Relaxed point defects in FeGe2 (I4/mcm)

Each is one defect in a periodic cell, named by the atoms that it adds and removes. Nearby atoms may have rearranged, and its site needn't be the most stable one. Unless it was free, the lattice is the bulk crystal's, which may come from another functional.

Hg in place of one Ge atom (Fe16Ge31Hg), relaxed in r2SCAN:
48
Lattice="5.9114 -5.9114 -4.9179 -5.9114 -5.9114 -4.9179 -5.9114 5.9114 -4.9179" pbc="T T T"
Ge -3.862 -6.821 -12.293
Ge -4.981 -3.862 -12.301
Fe -5.909 -5.9 -11.062
Fe -8.853 -2.956 -11.063
Fe -2.953 -2.948 -11.058
Ge -1.057 -9.927 -9.834
Ge -2.017 -6.825 -9.834
Ge -3.856 -4.998 -9.834
Ge -6.815 -3.862 -9.833
Ge -0.915 -3.84 -9.834
Ge -5.004 -2.05 -9.834
Ge -7.951 -0.902 -9.834
Ge -2.042 -0.923 -9.834
Fe -5.909 -5.901 -8.605
Fe -0.041 -5.818 -8.565
Fe -8.853 -2.956 -8.605
Fe -2.952 -2.947 -8.61
Fe -5.901 0.002 -8.61
Fe 0.009 -0.015 -8.602
Ge -0.904 -7.939 -7.384
Ge -3.862 -6.821 -7.375
Ge -2.043 -5 -7.375
Ge -4.981 -3.862 -7.367
Ge 0.921 -3.848 -7.372
Ge -6.816 -2.028 -7.367
Ge -0.891 -2.037 -7.378
Ge -3.855 -0.901 -7.408
Ge -7.954 0.911 -7.375
Ge -4.99 2.063 -7.378
Ge 2.056 -6.813 -7.342
Ge -2.041 0.911 -7.335
Fe -2.861 -2.998 -6.185
Fe -5.953 0.093 -6.185
Fe 0.01 -5.91 -6.14
Fe 2.944 -2.95 -6.147
Ge -3.867 -4.975 -4.916
Ge 2.035 -5 -4.916
Ge -0.883 -3.872 -4.916
Hg -4.987 -2.033 -4.916
Ge 0.922 -2.034 -4.916
Ge -2.046 -0.934 -4.916
Ge -3.888 0.907 -4.916
Ge -4.986 3.874 -4.916
Fe 2.944 -2.95 -3.684
Fe -2.861 -2.999 -3.648
Ge -0.891 -2.037 -2.454
Ge -2.042 0.911 -2.496
Fe 0.009 -0.015 -1.229
